Relaxed structures: In0.625Al0.375As/Al0.25Ga0.75As0.0625Sb0.9375 on InP(001)

Each layer is strained to the substrate's lattice, and an alloy is one quasirandom cell.

A superlattice of the two layers (Al13As26Ga18In17Sb22), relaxed in r2SCAN:
96
Lattice="8.3226 0 0 0 8.3226 0 0 0 36.7531" pbc="T T T"
In 0.015 0.001 0.746
In 4.152 0.001 0.741
Al 4.176 4.16 0.682
In 8.304 4.16 0.688
As 2.189 4.161 2.135
As 6.128 4.161 2.147
As 2.085 0.001 2.321
As 6.244 0 2.284
In 2.122 2.134 3.815
In 6.204 2.121 3.78
In 2.122 6.189 3.814
In 6.204 6.201 3.779
As 8.303 2.198 5.319
As 8.303 6.125 5.318
As 4.186 2.086 5.436
As 4.186 6.238 5.436
Al 4.198 0 6.77
In 8.272 0 6.762
Al 4.198 4.162 6.768
Al 8.279 4.162 6.764
As 2.078 4.162 8.011
As 2.184 0 8.129
As 6.235 4.162 8.198
As 6.122 0 8.313
In 2.119 2.122 9.628
Al 6.204 2.119 9.63
In 2.119 6.202 9.628
Al 6.204 6.205 9.63
As 8.224 2.09 11.011
As 8.224 6.234 11.011
As 4.263 2.204 11.141
As 4.263 6.12 11.141
In 4.198 0.001 12.573
In 8.281 0.001 12.567
Al 4.189 4.162 12.627
In 8.298 4.162 12.598
As 2.077 0.001 14.084
As 2.175 4.162 14.055
As 6.147 4.162 14.092
As 6.242 0.001 14.17
In 2.103 2.075 15.662
In 6.221 2.103 15.686
In 2.103 6.25 15.662
In 6.221 6.221 15.686
As 8.321 2.071 17.241
As 8.321 6.253 17.242
As 4.163 2.065 17.283
As 4.164 6.259 17.283
Al 0.003 4.161 18.54
Al 8.231 0.001 18.611
Ga 4.155 4.162 18.597
Ga 4.23 0.001 18.672
Sb 2.064 0 20.144
As 6.251 0.002 20.105
Sb 2.072 4.162 20.147
Sb 6.248 4.161 20.128
Ga 6.241 1.984 21.593
Ga 6.24 6.341 21.587
Ga 2.086 2.08 21.702
Ga 2.085 6.243 21.701
Sb 4.189 2.062 23.223
Sb 8.299 2.068 23.215
Sb 4.192 6.262 23.218
Sb 8.295 6.255 23.209
Ga 4.187 4.165 24.777
Ga 8.302 4.165 24.775
Ga 4.168 8.32 24.807
Al 8.32 8.32 24.809
Sb 6.235 0.002 26.384
Sb 2.083 4.168 26.353
Sb 6.245 4.159 26.373
Sb 2.092 8.317 26.369
Ga 6.236 2.083 27.945
Ga 6.238 6.239 27.936
Al 2.086 2.07 27.956
Ga 2.089 6.253 27.954
Sb 8.304 2.042 29.527
Sb 4.181 2.063 29.538
Sb 4.179 6.254 29.524
Sb 8.31 6.274 29.514
Al 8.321 4.162 31.05
Ga 4.165 4.163 31.066
Ga 4.256 8.316 31.142
Al 8.213 8.316 31.184
Sb 2.088 4.161 32.627
Sb 6.237 4.165 32.627
Sb 2.105 8.32 32.642
As 6.216 8.319 32.645
Ga 6.218 1.995 34.111
Ga 6.218 6.329 34.117
Ga 2.113 2.084 34.198
Ga 2.113 6.236 34.2
Sb 8.307 2.053 35.668
Sb 8.308 6.269 35.672
Sb 4.187 2.137 35.758
Sb 4.186 6.185 35.762
